Relaxed surfaces of Ba3Nb2O7 (I4/mmm)

Miller indices refer to the conventional cell with roughly a = 4.1 Å, c = 21.6 Å. A slab's termination, or an adsorbate's site, needn't be the most stable one. Unless it was free, the lattice is the bulk crystal's, which may come from another functional.

A (001) slab (Ba3Nb2O7), relaxed in RPBE:
12
Lattice="4.1504 0 0 0 4.1504 0 0 0 24.1607" pbc="T T F"
O 0 0 7.96
Ba 2.075 2.075 8.007
Nb 0 0 9.971
O 2.075 0 9.98
O 0 2.075 9.98
O 0 0 12.08
Ba 2.075 2.075 12.08
Nb 0 0 14.19
O 2.075 0 14.18
O 0 2.075 14.18
O 0 0 16.201
Ba 2.075 2.075 16.154

A (001) slab with H added as an adsorbate (Ba12HNb8O28), relaxed in RPBE with the first 28 atoms held:
49
Lattice="8.3009 0 0 0 8.3009 0 0 0 24.1607" pbc="T T F"
O 0 0 6.71
O 4.15 0 6.71
O 0 4.15 6.71
O 4.15 4.15 6.71
Ba 2.075 2.075 6.757
Ba 6.226 2.075 6.757
Ba 2.075 6.226 6.757
Ba 6.226 6.226 6.757
Nb 0 0 8.721
O 2.075 0 8.73
Nb 4.15 0 8.721
O 6.226 0 8.73
O 0 2.075 8.73
O 4.15 2.075 8.73
Nb 0 4.15 8.721
O 2.075 4.15 8.73
Nb 4.15 4.15 8.721
O 6.226 4.15 8.73
O 0 6.226 8.73
O 4.15 6.226 8.73
O 0 0 10.83
O 4.15 0 10.83
Ba 2.075 2.075 10.83
Ba 6.226 2.075 10.83
O 0 4.15 10.83
O 4.15 4.15 10.83
Ba 2.075 6.226 10.83
Ba 6.226 6.226 10.83
O 6.226 4.15 12.818
O 6.225 0.002 12.94
O 0.001 2.073 12.927
O 4.15 2.073 12.924
Nb 4.162 4.15 12.926
Nb 8.29 4.15 12.926
O -0.001 6.227 12.926
O 4.151 6.228 12.929
O 2.075 8.299 12.913
Nb 0.029 0.001 12.97
Nb 4.122 0.001 12.969
O 2.075 4.151 12.994
Ba 6.229 2.087 14.894
O 4.322 4.143 14.885
O 8.128 4.15 14.885
Ba 6.228 6.212 14.894
O 8.291 8.295 14.95
O 4.155 0.002 14.95
Ba 2.082 2.237 15.122
Ba 2.075 6.095 15.114
H 2.077 4.169 16.917

A (001) slab with H added as an adsorbate (Ba12HNb8O28), relaxed in RPBE with the first 28 atoms held:
49
Lattice="8.3009 0 0 0 8.3009 0 0 0 24.1607" pbc="T T F"
O 0 0 6.71
O 4.15 0 6.71
O 0 4.15 6.71
O 4.15 4.15 6.71
Ba 2.075 2.075 6.757
Ba 6.226 2.075 6.757
Ba 2.075 6.226 6.757
Ba 6.226 6.226 6.757
Nb 0 0 8.721
O 2.075 0 8.73
Nb 4.15 0 8.721
O 6.226 0 8.73
O 0 2.075 8.73
O 4.15 2.075 8.73
Nb 0 4.15 8.721
O 2.075 4.15 8.73
Nb 4.15 4.15 8.721
O 6.226 4.15 8.73
O 0 6.226 8.73
O 4.15 6.226 8.73
O 0 0 10.83
O 4.15 0 10.83
Ba 2.075 2.075 10.83
Ba 6.226 2.075 10.83
O 0 4.15 10.83
O 4.15 4.15 10.83
Ba 2.075 6.226 10.83
Ba 6.226 6.226 10.83
O 6.226 0 12.916
O 4.172 2.074 12.927
O 8.291 2.075 12.946
Nb 4.153 4.14 12.944
O 6.223 4.149 12.883
Nb 0 4.151 12.932
O 2.075 4.16 12.946
O 0.002 6.229 12.883
O 4.15 6.225 12.916
Nb 0.01 8.298 12.944
O 2.077 8.279 12.927
Nb 4.145 0.006 12.956
O 4.212 4.185 14.923
O 8.212 4.24 14.891
Ba 6.226 6.225 14.92
O 8.266 8.24 14.923
O 4.179 8.272 14.94
Ba 6.274 2.089 14.968
Ba 2.061 6.178 14.968
Ba 2.063 2.087 15.155
H 1.497 2.653 17.449
